Relaxed surfaces of SrCu2Ga3 (P6/mmm)

Miller indices refer to the conventional cell with roughly a = 5.5 Å, c = 4.2 Å. A slab's termination, or an adsorbate's site, needn't be the most stable one. Unless it was free, the lattice is the bulk crystal's, which may come from another functional.

A (11-21) slab (20 Cu, 30 Ga and 10 Sr atoms), relaxed in r2SCAN+rVV10:
60
Lattice="6.7804 0 0 -0.5422 13.5499 0 0 0 26.6832" pbc="T T F"
Ga 6.637 0.115 7.963
Sr 4.206 2.357 8.456
Sr 4.146 9.145 8.572
Ga 0.809 2.313 8.791
Ga 4.138 5.759 8.794
Ga 0.689 9.148 8.797
Ga 3.978 12.586 8.778
Cu 2.088 0.106 9.018
Cu 1.952 7.054 9.035
Cu 6.271 11.439 9.004
Cu 6.257 4.542 9.057
Ga 1.94 4.566 9.652
Ga 1.88 11.295 9.73
Cu 2.254 2.264 10.95
Cu 4.261 4.351 10.946
Cu 1.987 9.039 11.006
Cu 4.128 11.273 11.002
Ga -0.107 3.334 11.11
Ga 3.196 6.743 11.105
Sr 6.487 6.772 11.071
Ga -0.392 10.076 11.084
Ga 2.931 13.548 11.062
Sr 0.032 0.002 11.227
Ga 4.438 2.223 12.225
Ga 4.21 9.011 12.173
Cu -0.041 2.164 13.344
Sr 2.17 4.43 13.342
Ga 5.56 4.43 13.342
Cu 4.38 6.696 13.339
Ga 2.06 7.794 13.296
Cu -0.262 8.924 13.349
Sr 1.899 11.205 13.342
Ga 5.289 11.205 13.342
Cu 4.059 13.486 13.334
Ga 2.279 1.065 13.387
Ga -0.098 6.637 14.458
Ga -0.412 13.398 14.511
Sr 4.308 8.857 15.456
Ga 1.143 2.117 15.578
Sr 4.633 2.088 15.612
Ga 4.447 5.525 15.573
Ga 0.866 8.862 15.621
Ga 4.189 12.333 15.6
Cu 0.078 4.509 15.738
Cu 2.086 6.595 15.734
Cu -0.33 11.136 15.681
Cu 1.81 13.37 15.677
Ga 2.4 4.294 17.031
Ga 1.917 11.114 16.953
Cu 2.387 1.805 17.648
Cu 4.863 4.317 17.627
Cu 2.252 8.754 17.665
Cu 4.306 10.971 17.679
Ga 0.202 3.1 17.889
Ga 3.53 6.546 17.892
Ga -0.181 9.824 17.905
Ga 3.108 13.261 17.886
Sr -0.348 13.265 18.111
Sr 0.133 6.503 18.227
Ga 4.483 8.745 18.72

A (10-10) slab (6 Cu, 9 Ga and 3 Sr atoms), relaxed in r2SCAN+rVV10 with the first 6 atoms held:
18
Lattice="4.0682 0 0 0 5.4243 0 0 0 27.927" pbc="T T F"
Cu 0 2.712 12.398
Ga 2.034 1.356 13.181
Ga 2.034 4.068 13.181
Cu 0 0 13.963
Ga 2.034 0 15.529
Sr 0 2.712 15.529
Cu 0 0 7.937
Cu 0 2.712 8.31
Ga 2.034 1.354 8.397
Ga 2.034 4.07 8.397
Sr 0 0 10.821
Ga 2.034 2.712 10.767
Cu 0 0 17.061
Ga 2.034 1.339 17.916
Ga 2.034 4.085 17.916
Cu 0 2.712 18.582
Ga 2.034 2.712 20.195
Sr 0 0 20.277

A (20-21) slab (24 Cu, 36 Ga and 12 Sr atoms), relaxed in r2SCAN+rVV10:
72
Lattice="9.7787 0 0 -3.0089 10.423 0 0 0 27.6047" pbc="T T F"
Sr 6.713 10.407 7.675
Cu 1.823 9.03 8.632
Ga 6.613 0.482 8.651
Ga 0.95 2.994 8.676
Ga 5.803 3.117 8.652
Cu 3.336 3.759 8.698
Ga 5.056 5.678 8.657
Ga 4.343 8.321 8.655
Ga -0.592 8.399 8.67
Cu 8.219 2.52 9.026
Cu 6.802 7.462 9.02
Cu 7.278 4.928 9.462
Sr 1.779 6.167 9.472
Sr 3.39 0.976 9.728
Cu 5.271 9.995 10.449
Ga 0.208 1.454 10.709
Ga -0.546 4.079 10.722
Ga -1.283 6.693 10.706
Ga -2.045 9.306 10.688
Ga 4.387 4.094 10.843
Ga 2.888 9.3 10.778
Cu 1.873 3.437 11.066
Cu 0.417 8.524 11.088
Sr 6.765 2.022 11.728
Sr 5.304 7.108 11.699
Cu 0.439 5.783 12.347
Cu 1.866 0.53 12.52
Ga 7.733 5.06 12.737
Ga 6.219 10.256 12.732
Ga 3.549 2.438 12.781
Ga 2.813 5.054 12.781
Ga 2.088 7.662 12.77
Ga 1.319 10.247 12.773
Cu 3.784 9.558 13.144
Cu 5.252 4.343 13.204
Sr 0.368 2.962 13.8
Sr -1.121 8.112 13.805
Cu 3.774 6.732 14.401
Cu 5.243 1.516 14.461
Ga 7.707 0.828 14.831
Ga 6.938 3.413 14.834
Ga 6.213 6.02 14.824
Ga 5.478 8.636 14.824
Ga 2.807 0.819 14.872
Ga 1.294 6.014 14.868
Cu 0.39 0.122 15.084
Cu -1.191 5.291 15.258
Sr 3.723 3.967 15.905
Sr 2.261 9.053 15.877
Cu 8.609 2.55 16.516
Cu 7.153 7.638 16.539
Ga 6.139 1.774 16.827
Ga 4.639 6.98 16.761
Ga 1.292 1.768 16.917
Ga 0.53 4.381 16.899
Ga -0.206 6.995 16.883
Ga -0.96 9.62 16.895
Cu 3.755 1.079 17.155
Sr 5.636 10.098 17.877
Sr 7.247 4.908 18.133
Cu 1.748 6.146 18.143
Cu 2.224 3.612 18.584
Cu 0.807 8.555 18.578
Ga -0.16 2.676 18.935
Ga 4.683 2.753 18.949
Ga 3.97 5.397 18.947
Cu 5.69 7.315 18.906
Ga -1.703 8.081 18.928
Ga 5.422 0.17 18.954
Cu 7.204 2.044 18.973
Ga 3.223 7.957 18.952
Sr 2.313 0.668 19.93

A (10-11) slab (20 Cu, 30 Ga and 10 Sr atoms), relaxed in r2SCAN+rVV10 with the first 24 atoms held:
60
Lattice="6.7804 0 0 2.4409 9.9429 0 0 0 30.7763" pbc="T T F"
Sr 2.441 1.065 12.825
Ga 5.831 1.065 12.825
Ga 4.746 3.551 12.825
Ga 3.661 6.037 12.825
Sr 7.051 6.037 12.825
Ga 2.576 8.523 12.825
Cu 7.051 3.078 13.851
Cu 4.882 8.049 13.851
Ga 2.576 4.084 14.363
Ga 7.187 9.055 14.363
Cu 0.271 0.118 14.876
Cu 4.882 5.09 14.876
Ga 1.492 2.131 15.901
Sr 4.882 2.131 15.901
Ga 7.187 4.616 15.901
Sr 2.712 7.102 15.901
Ga 6.102 7.102 15.901
Ga 5.017 9.588 15.901
Cu 2.712 4.143 16.926
Cu 7.323 9.114 16.926
Ga 0.407 0.177 17.438
Ga 5.017 5.149 17.438
Cu 2.712 1.184 17.951
Cu 7.323 6.155 17.951
Cu 2.419 0.759 7.945
Ga 4.538 1.969 8.213
Ga 2.428 7.076 8.359
Cu 4.59 8.211 8.714
Cu 6.693 2.878 8.899
Ga 8.007 5.05 9.541
Sr 4.64 5.056 9.486
Ga 2.313 2.609 9.563
Ga 6.952 7.44 9.644
Sr 6.735 0.003 9.754
Ga 5.978 9.924 9.856
Cu 4.571 2.149 10.798
Cu 2.423 6.921 10.91
Ga 4.771 7.959 11.232
Ga 6.964 3.056 11.296
Cu 2.512 4.092 11.683
Cu 7.055 8.922 11.864
Ga 5.025 0.688 19.02
Ga 3.902 3.192 19.023
Sr 7.279 3.182 19
Ga 2.781 5.647 19.003
Sr 5.156 8.168 18.97
Ga 8.493 8.168 19.003
Cu 5.068 5.228 19.945
Cu 0.478 0.17 20.134
Ga 2.784 1.222 20.413
Ga 7.44 6.202 20.622
Cu 3.001 7.236 20.954
Cu 5.029 2.144 21.163
Ga 6.227 4.258 22.011
Ga 5.241 6.654 22.048
Ga 0.482 1.829 22.173
Sr 2.89 4.311 22.219
Ga 4.162 9.035 22.176
Sr 7.57 9.105 22.273
Cu 2.737 1.196 22.725

A (20-21) slab (12 Cu, 18 Ga and 6 Sr atoms), relaxed in r2SCAN+rVV10 with the first 12 atoms held:
36
Lattice="5.4243 0 0 2.7122 9.3951 0 0 0 26.9266" pbc="T T F"
Cu 2.712 7.829 11.768
Ga 1.356 0.587 12.107
Ga 4.068 0.587 12.107
Ga 2.712 5.285 12.107
Cu 2.712 2.74 12.446
Sr 5.424 7.046 13.124
Cu 5.424 1.957 13.802
Ga 1.356 4.11 14.141
Ga 4.068 4.11 14.141
Ga 2.712 8.808 14.141
Cu 2.712 6.263 14.48
Sr 2.712 1.174 15.158
Cu 2.715 0.754 8.018
Ga 1.386 2.969 7.981
Ga 4.043 2.964 7.978
Ga 5.421 7.614 8.007
Cu 5.426 5.11 8.366
Cu 2.717 4.951 8.664
Sr 2.714 9.329 8.903
Ga 2.713 1.841 10.142
Ga 4.077 6.456 10.096
Ga 6.776 6.456 10.093
Cu 5.427 8.636 10.4
Sr 5.425 3.538 11.034
Cu 5.425 5.483 15.826
Ga 5.424 2.898 16.138
Ga 4.06 7.604 16.236
Ga 6.787 7.604 16.236
Cu 5.425 0.369 16.506
Sr 2.711 4.719 17.25
Cu 5.422 9.076 17.853
Ga 1.348 1.787 18.258
Ga 4.077 1.784 18.26
Cu 5.424 3.99 18.305
Ga 5.424 6.48 18.294
Sr 2.711 8.277 19.243

A (21-32) slab (32 Cu, 48 Ga and 16 Sr atoms), relaxed in r2SCAN+rVV10:
96
Lattice="12.4286 0 0 5.3264 12.4709 0 0 0 26.101" pbc="T T F"
Ga 3.043 1.234 7.924
Ga 9.477 1.243 7.858
Cu 11.325 2.828 8.108
Sr 5.336 12.436 8.084
Sr 2.755 6.142 8.181
Ga 1.362 3.124 8.33
Cu 14.174 9.017 8.258
Ga 4.138 9.305 8.341
Cu 6.454 9.654 8.928
Ga 8.397 11.375 8.933
Ga 14.689 11.359 8.855
Cu 3.856 3.303 8.971
Ga 12.026 5.107 8.979
Ga 5.747 5.08 9.084
Sr 11.519 10.17 9.32
Cu 4.916 0.595 9.385
Ga 7.548 0.755 9.532
Sr 8.853 3.904 9.549
Cu 7.601 6.667 9.521
Ga 10.225 6.924 9.639
Cu 12.755 7.305 9.977
Ga 8.507 8.922 10.063
Cu 10.079 0.991 10.322
Ga 5.872 2.72 10.3
Ga 12.012 2.738 10.423
Ga 14.753 8.922 10.489
Cu 16.584 10.716 10.534
Cu 13.94 4.4 10.583
Ga 4.007 4.723 11.047
Ga 6.685 10.97 10.983
Sr 5.343 7.784 11.079
Sr 2.65 1.548 11.162
Cu 9.254 11.089 11.374
Cu 6.568 4.922 11.536
Ga 12.021 0.344 11.698
Ga 5.862 0.352 11.665
Ga 14.594 6.549 11.697
Cu 10.388 8.422 11.691
Ga 8.564 6.562 11.809
Cu 7.764 2.045 11.893
Ga 12.834 8.5 12.307
Ga 10.226 2.329 12.423
Sr 11.536 5.427 12.443
Sr 14.187 11.607 12.39
Cu 12.721 2.565 12.841
Cu 15.371 8.697 12.875
Ga 4.865 10.437 13.036
Ga 11.094 10.454 12.995
Ga 2.237 4.225 13.065
Ga 8.437 4.207 13.106
Cu 4.159 5.964 13.226
Cu 6.809 12.097 13.26
Sr 5.343 3.054 13.711
Sr 7.994 9.234 13.658
Ga 9.304 12.333 13.678
Ga 6.696 6.161 13.794
Cu 6.44 0.146 14.208
Ga 10.966 8.1 14.292
Ga 2.183 1.846 14.403
Ga 8.342 1.838 14.436
Cu 9.142 6.239 14.41
Ga 4.936 8.113 14.404
Cu 12.963 9.74 14.565
Cu 10.277 3.573 14.727
Sr 11.554 0.642 14.939
Sr 14.187 6.878 15.022
Ga 12.845 3.692 15.118
Ga 15.523 9.939 15.053
Cu 5.59 10.261 15.518
Cu 2.947 3.946 15.567
Ga 4.778 5.739 15.612
Ga 7.518 11.924 15.678
Cu 4.125 1.2 15.779
Ga 13.659 11.942 15.801
Ga 11.023 5.74 16.038
Cu 6.775 7.357 16.124
Ga 9.305 7.738 16.462
Ga 6.655 1.436 16.569
Cu 11.929 7.995 16.58
Sr 10.677 10.758 16.552
Cu 9.288 1.596 16.716
Sr 8.012 4.492 16.781
Ga 13.783 9.582 17.017
Ga 7.504 9.555 17.122
Cu 15.674 11.359 17.13
Ga 4.841 3.303 17.246
Ga 11.133 3.287 17.168
Cu 13.076 5.008 17.173
Ga 2.964 5.357 17.76
Cu 5.356 5.645 17.843
Ga 5.74 11.537 17.771
Sr 4.346 8.519 17.92
Sr 1.766 2.225 18.017
Cu 8.205 11.833 17.993
Ga 4.727 0.947 18.243
Ga 11.161 0.957 18.177

A (11-21) slab (10 Cu, 15 Ga and 5 Sr atoms), relaxed in r2SCAN+rVV10 with the first 12 atoms held:
30
Lattice="6.7804 0 0 0.2711 6.7749 0 0 0 25.5549" pbc="T T F"
Ga 0.136 0.13 11.085
Cu 2.441 0.174 12.213
Ga 4.746 1.303 12.213
Cu 0.271 2.432 12.213
Ga 1.492 4.69 12.213
Sr 4.882 4.69 12.213
Ga 2.576 2.475 13.342
Sr 0.271 0.26 14.47
Ga 3.661 0.26 14.47
Cu 4.882 2.519 14.47
Ga 0.407 3.648 14.47
Cu 2.712 4.777 14.47
Sr 0.005 0.005 7.45
Ga 3.371 0.019 7.689
Ga 0.154 3.368 7.689
Cu 4.64 2.121 7.911
Cu 2.305 4.551 7.911
Ga 4.746 4.56 8.571
Cu 4.709 0.058 9.9
Cu 0.247 4.703 9.9
Sr 2.432 2.336 9.97
Ga 5.898 2.37 9.968
Ga 2.604 5.798 9.968
Ga 4.97 4.775 15.798
Cu 4.952 0.352 16.626
Cu 0.55 4.934 16.626
Ga 6.198 2.596 16.766
Ga 2.842 6.089 16.766
Sr 2.778 2.669 16.981
Ga 0.415 0.399 17.666

A (21-31) slab (28 Cu, 42 Ga and 14 Sr atoms), relaxed in r2SCAN+rVV10:
84
Lattice="9.7787 0 0 -3.7609 13.0288 0 0 0 26.7911" pbc="T T F"
Ga -0.221 2.67 7.76
Sr 6.265 1.503 8.308
Cu 7.715 4.167 8.33
Sr 4.436 8.069 8.372
Cu 5.867 10.852 8.418
Ga 0.561 4.946 8.511
Ga 5.377 4.861 8.509
Ga 3.478 11.346 8.459
Ga -1.464 11.36 8.606
Cu 1.976 2.909 8.834
Cu 2.982 5.323 9.111
Cu 0.996 11.751 9.098
Ga 3.157 0.73 9.268
Ga 1.276 7.259 9.302
Cu -0.29 9.365 9.626
Sr -0.008 0.243 10.011
Ga 2.124 9.687 10.013
Ga 3.996 3.2 10.125
Sr -1.872 6.57 10.071
Ga -2.735 9.684 10.135
Ga -0.925 3.317 10.313
Cu 6.37 3.779 10.64
Cu 4.547 10.397 10.647
Ga 2.854 12.306 10.871
Ga 4.742 5.766 10.956
Cu 4.915 1.128 11.215
Cu 3.014 7.605 11.205
Ga 2.456 1.68 11.703
Ga 0.581 8.181 11.735
Ga 5.436 8.236 11.706
Ga 7.319 1.704 11.77
Sr 1.527 4.869 11.754
Sr -0.348 11.486 11.801
Cu 0.006 2.258 12.405
Cu -1.889 8.773 12.367
Ga 6.204 10.719 12.53
Ga 8.04 4.21 12.586
Cu 4.532 12.603 12.811
Cu 6.405 6.17 12.881
Ga 0.94 0.13 13.396
Ga 5.83 0.13 13.396
Sr 4.887 3.388 13.423
Ga -0.94 6.645 13.396
Ga 3.949 6.645 13.396
Sr 3.011 9.901 13.368
Cu 1.494 7.12 13.91
Cu 3.366 0.687 13.98
Ga -0.142 9.08 14.206
Ga 1.695 2.57 14.261
Cu 0.009 4.516 14.424
Cu -1.886 11.031 14.386
Sr 8.246 1.803 14.99
Sr 6.372 8.42 15.037
Ga 0.58 11.586 15.021
Ga 2.462 5.053 15.085
Ga 7.318 5.109 15.056
Ga 5.442 11.61 15.088
Cu 4.884 5.684 15.586
Cu 2.983 12.161 15.576
Ga 3.156 7.523 15.835
Ga 5.044 0.983 15.92
Cu 3.352 2.892 16.144
Cu 1.528 9.51 16.151
Ga -0.956 9.973 16.478
Ga 0.855 3.605 16.656
Sr -0.009 6.719 16.72
Ga 3.902 10.089 16.666
Sr 1.888 0.017 16.78
Ga 5.774 3.603 16.778
Cu 8.188 3.924 17.165
Ga 6.623 6.031 17.489
Ga 4.742 12.559 17.523
Cu 6.902 1.539 17.693
Cu 4.916 7.966 17.68
Cu 5.923 10.38 17.957
Ga -0.417 1.929 18.186
Ga 4.42 1.944 18.332
Ga 7.338 8.343 18.28
Ga 2.521 8.429 18.282
Cu 2.031 2.437 18.373
Sr 3.462 5.22 18.419
Cu 0.183 9.123 18.461
Sr 1.633 11.786 18.483
Ga -1.66 10.62 19.031

A (11-22) slab (14 Cu, 21 Ga and 7 Sr atoms), relaxed in r2SCAN+rVV10:
42
Lattice="6.7804 0 0 0 9.3952 0 0 0 26.7909" pbc="T T F"
Ga 0.045 2.436 7.911
Sr 2.207 4.752 8.349
Ga 5.649 4.637 8.517
Cu 2.198 1.394 8.587
Cu 2.633 8.169 8.563
Ga 4.503 2.362 9.182
Ga 4.56 6.862 9.219
Sr 6.752 9.324 9.99
Ga 3.523 0.093 10.249
Cu 6.721 6.175 10.227
Cu 6.712 3.165 10.36
Ga 2.311 7.004 10.833
Ga 2.329 2.416 10.887
Cu 4.616 7.754 11.721
Cu 4.669 1.644 11.761
Ga 1.297 4.71 11.754
Sr 4.586 4.692 11.833
Ga 0.188 2.265 12.6
Ga 0.168 7.083 12.577
Cu 2.441 3.095 13.395
Cu 2.441 6.281 13.395
Sr 2.441 9.373 13.395
Ga 5.831 9.357 13.395
Ga 4.694 2.265 14.191
Ga 4.714 7.083 14.214
Cu 0.213 1.644 15.03
Sr 0.296 4.692 14.958
Ga 3.585 4.71 15.037
Cu 0.266 7.754 15.07
Ga 2.553 2.416 15.904
Ga 2.57 7.004 15.958
Cu 4.95 3.165 16.431
Ga 1.358 0.093 16.542
Cu 4.941 6.175 16.564
Sr 4.91 9.324 16.801
Ga 0.379 2.362 17.609
Ga 0.321 6.862 17.571
Cu 2.684 1.394 18.204
Cu 2.249 8.169 18.227
Ga 6.013 4.637 18.274
Sr 2.675 4.752 18.441
Ga 4.837 2.436 18.88

A (21-32) slab (16 Cu, 24 Ga and 8 Sr atoms), relaxed in r2SCAN+rVV10 with the first 16 atoms held:
48
Lattice="6.7804 0 0 1.8986 11.4297 0 0 0 26.101" pbc="T T F"
Cu 2.17 2.214 11.49
Ga 6.645 3.321 11.713
Ga 4.204 9.036 11.713
Cu 4.339 4.428 11.936
Ga 3.119 6.642 12.382
Sr 6.509 6.642 12.382
Cu 1.899 8.855 12.828
Ga 2.034 4.248 13.05
Ga 6.374 9.962 13.05
Cu 4.068 11.069 13.273
Ga 0.949 1.853 13.719
Sr 4.339 1.853 13.719
Cu 6.509 4.067 14.165
Ga 4.204 5.174 14.388
Ga 8.543 10.889 14.388
Cu 1.899 6.281 14.611
Ga 0.176 0.539 7.882
Sr 4.38 9.583 8.121
Cu 1.918 7.585 8.183
Ga 7.709 9.743 8.275
Cu 4.676 0.429 8.908
Ga 2.277 1.387 8.996
Ga 6.5 7.096 8.978
Cu 6.739 2.453 9.372
Sr 2.162 4.742 9.479
Ga 5.591 4.775 9.68
Cu 4.307 6.996 10.092
Ga 4.398 2.486 10.244
Ga 2.024 8.141 10.441
Cu 6.455 9.213 10.513
Ga 5.217 11.396 10.997
Sr 8.652 11.399 11.143
Sr 4.071 8.537 15.019
Ga 7.529 8.541 15.071
Cu 6.303 10.74 15.524
Ga 2.08 0.371 15.68
Cu 6.482 1.443 15.839
Ga 6.359 6.048 15.905
Ga 5.251 3.699 16.55
Sr 1.887 3.757 16.588
Cu 3.963 6.065 16.648
Ga 1.744 7.069 17.063
Cu 6.198 8.223 17.137
Ga 4.202 1.309 17.219
Ga 4.997 10.297 17.729
Sr 8.357 10.259 17.948
Cu 1.787 0.983 17.976
Ga 6.416 2.1 18.267

A (11-20) slab (10 Cu, 15 Ga and 5 Sr atoms), relaxed in r2SCAN+rVV10:
30
Lattice="4.0682 0 0 0 9.3952 0 0 0 28.9608" pbc="T T F"
Ga 2.034 2.545 7.945
Cu 0 3.789 8.391
Ga 2.034 4.938 8.915
Sr 0 0.176 8.952
Cu 0 6.223 9.353
Ga 2.034 7.127 10.274
Ga 2.034 2.235 10.506
Sr 0 4.505 11.732
Cu 0 7.702 11.717
Ga 2.034 9.279 11.747
Cu 0 1.367 11.874
Ga 2.034 2.256 13.118
Ga 2.034 6.894 13.082
Cu 0 2.943 14.48
Ga 2.034 4.581 14.48
Cu 0 6.132 14.48
Sr 0 9.217 14.48
Ga 2.034 2.256 15.843
Ga 2.034 6.894 15.879
Cu 0 1.367 17.087
Sr 0 4.505 17.229
Cu 0 7.702 17.244
Ga 2.034 9.279 17.214
Ga 2.034 2.235 18.455
Ga 2.034 7.127 18.687
Cu 0 6.223 19.608
Sr 0 0.176 20.009
Ga 2.034 4.938 20.046
Cu 0 3.789 20.57
Ga 2.034 2.545 21.016

A (21-32) slab (16 Cu, 24 Ga and 8 Sr atoms), relaxed in r2SCAN+rVV10 with the first 19 atoms held:
48
Lattice="6.7804 0 0 1.8986 11.4297 0 0 0 25.6551" pbc="T T F"
Cu 4.339 4.428 10.821
Ga 3.119 6.642 11.267
Sr 6.509 6.642 11.267
Cu 1.899 8.855 11.713
Ga 2.034 4.248 11.936
Ga 6.374 9.962 11.936
Cu 4.068 11.069 12.159
Ga 0.949 1.853 12.605
Sr 4.339 1.853 12.605
Cu 6.509 4.067 13.05
Ga 4.204 5.174 13.273
Ga 8.543 10.889 13.273
Cu 1.899 6.281 13.496
Sr 4.068 8.495 13.942
Ga 7.459 8.495 13.942
Cu 6.238 10.709 14.388
Ga 2.034 0.386 14.611
Ga 6.374 6.101 14.611
Cu 6.509 1.493 14.834
Cu 4.479 0.69 7.831
Ga 2.171 1.498 7.938
Ga 6.688 7.152 8.091
Cu 6.752 2.512 8.241
Sr 2.24 4.827 8.284
Ga 5.663 4.876 8.507
Cu 4.429 7.041 9.11
Ga 4.447 2.608 9.163
Ga 2.042 8.022 9.217
Cu 6.494 9.135 9.526
Ga 5.236 11.367 9.826
Sr 1.907 11.369 9.857
Cu 2.216 2.252 10.406
Ga 4.159 9.052 10.537
Ga 6.691 3.37 10.561
Ga 5.361 3.742 15.263
Sr 1.893 3.764 15.311
Cu 4.105 5.953 15.626
Ga 1.747 7.072 16.041
Cu 6.179 8.199 16.059
Ga 4.15 1.242 16.209
Ga 4.885 10.295 16.666
Sr 8.321 10.316 16.841
Cu 1.721 1.167 16.879
Ga 6.347 2.276 17.309
Ga 4.004 7.946 17.295
Cu 4.156 3.528 17.368
Ga 2.991 5.66 17.896
Sr 6.319 5.65 18.03
